Relaxed point defects in Cu2Al2TeS3 (C2)

Each is one defect in a periodic cell, named by the atoms that it adds and removes. Nearby atoms may have rearranged, and its site needn't be the most stable one. Unless it was free, the lattice is the bulk crystal's, which may come from another functional.

One interstitial Cd atom (Al12CdCu12S18Te6, charge +2), loosely relaxed in r2SCAN:
49
Lattice="3.6222 -8.2144 4.9291 3.6222 8.2144 4.9291 -4.8307 0 9.8501" pbc="T T T"
S 1.189 -4.025 3.621
S 1.177 1.464 3.648
Cu -0.47 -0.074 4.201
Te 3.526 4.195 4.923
Te 3.611 -6.764 4.951
Te 3.58 -1.354 4.963
Cu 1.596 -2.859 5.58
Cu 1.557 2.684 5.566
S -0.042 -1.327 6.109
Al 4.21 0.233 6.883
Al 4.234 5.677 6.92
Al 4.158 -5.274 6.959
S 2.373 1.48 7.338
S 2.36 -4.003 7.408
S 2.371 6.887 7.368
Al 0.635 0.106 7.73
Al 0.526 -5.264 7.809
Al 0.504 5.687 7.829
S -1.299 1.27 8.144
S -1.201 -3.96 8.579
S 4.759 -1.163 8.609
Cu 3.164 2.669 9.128
Cu 3.141 -2.729 9.164
Cu -2.899 -0.043 9.218
Te 1.134 -6.828 9.726
Te 1.131 -1.293 9.819
Te 1.197 4.188 9.855
Cd -0.998 2.41 10.23
Cu -0.819 -2.781 10.56
Cu 5.229 -0.015 10.575
S 3.567 -3.979 11.087
S -2.47 -1.266 11.131
S 3.55 1.499 11.077
Al 1.756 -5.236 11.604
Al 1.859 0.167 11.795
Al 1.807 5.738 11.876
S -0.018 -4.031 12.312
Cu -0.261 3.797 12.266
S -0.059 6.968 12.309
S -0.023 1.345 12.431
Al -1.857 -5.275 12.799
Al -1.936 0.124 12.863
Al -1.933 5.829 12.868
S 2.395 -1.265 13.49
Cu 0.746 -2.767 14.071
Cu 0.779 2.76 14.209
Cu 2.791 -0.045 15.446
S 1.066 -3.887 16.128
S 1.163 1.488 16.06

One interstitial Cd atom (Al12CdCu12S18Te6), loosely relaxed in r2SCAN:
49
Lattice="3.6222 -8.2144 4.9291 3.6222 8.2144 4.9291 -4.8307 0 9.8501" pbc="T T T"
S 1.22 -3.901 3.644
S 1.228 1.353 3.714
Cu -0.477 -0.105 4.217
Te 3.614 -1.283 5.007
Cu 1.751 2.681 5.526
Cu 1.664 -2.84 5.644
S 0.039 -1.255 6.123
Al 4.319 5.694 6.823
Al 4.183 -5.418 7.028
Al 4.288 0.235 7.008
S 2.492 6.933 7.301
S 2.406 -4.078 7.432
S 2.465 1.533 7.377
Al 0.62 0.264 7.725
Al 0.712 5.608 7.665
Al 0.552 -5.301 7.867
S -1.052 1.602 8.496
S -1.148 -3.994 8.561
S 4.851 -1.243 8.627
Cu 3.101 2.899 9.131
Cu 3.203 -2.768 9.156
Cu -2.568 0.245 9.519
Te 1.187 -1.267 9.665
Te 1.134 -6.88 9.832
Te 1.085 4.316 9.878
Cu -0.712 -2.763 10.492
Cu 5.25 0.008 10.508
Cu -0.792 2.595 10.571
S 3.67 -4.081 10.99
S 3.65 1.622 10.989
S -2.306 -1.261 11.225
S -2.489 3.961 11.309
Al 1.873 0.345 11.517
Al 1.868 -5.268 11.734
Al 1.928 5.756 11.871
S 0.014 -4.025 12.263
S 0.08 1.451 12.35
Al -1.74 5.925 12.619
S 2.571 -1.296 12.831
Al -1.768 0.217 12.831
S 0.36 7.026 12.796
Al -1.849 -5.19 12.86
Cu 0.781 2.771 14.111
Cu 0.147 -3.442 14.409
Te -1.196 4.268 14.657
Te -1.192 -6.779 14.782
Cd 1.844 -1.449 15.111
S 1.143 1.627 16.13
Cu 3.032 0.405 16.411

One interstitial Cd atom (Al12CdCu12S18Te6, charge +1, atomic moments summing to 0.6 μB), loosely relaxed in r2SCAN:
49
Lattice="3.6222 -8.2144 4.9291 3.6222 8.2144 4.9291 -4.8307 0 9.8501" pbc="T T T"
S 1.244 -3.884 3.648
S 1.256 1.385 3.687
Cu -0.437 -0.088 4.217
Te 3.59 -1.267 4.975
Cu 1.703 2.653 5.562
Cu 1.645 -2.84 5.672
S 0.029 -1.247 6.143
Al 4.328 5.717 6.839
Al 4.213 -5.383 7.003
Al 4.26 0.236 7.015
S 2.508 6.955 7.307
S 2.43 -4.066 7.435
S 2.444 1.511 7.399
Al 0.731 5.634 7.697
Al 0.605 0.241 7.784
Al 0.572 -5.294 7.874
S -1.106 1.554 8.526
S -1.14 -3.991 8.569
S 4.844 -1.249 8.637
Cu 3.168 2.863 9.119
Cu 3.201 -2.774 9.174
Cu -2.723 0.124 9.283
Te 1.201 -1.289 9.722
Te 1.141 4.26 9.836
Te 1.198 -6.842 9.85
Cu -0.74 -2.746 10.504
Cu 5.262 0.014 10.52
Cu -0.727 2.635 10.539
S 3.677 -4.051 11.03
S 3.664 1.622 11.004
S -2.347 -1.221 11.129
S -2.434 4.029 11.272
Al 1.895 0.337 11.554
Al 1.894 -5.254 11.769
Al 1.944 5.686 11.824
S 0.019 -4.015 12.255
S 0.082 1.458 12.328
S 0.201 6.894 12.594
Al -1.847 -5.173 12.844
Al -1.768 0.226 12.767
Al -1.822 5.751 12.785
S 2.665 -1.187 12.982
Cu 0.81 2.75 14.082
Cu 0.171 -3.388 14.379
Te -1.187 4.183 14.747
Te -1.196 -6.757 14.766
Cd 1.693 -1.332 15.169
S 1.145 1.603 16.117
Cu 3.081 0.472 16.399
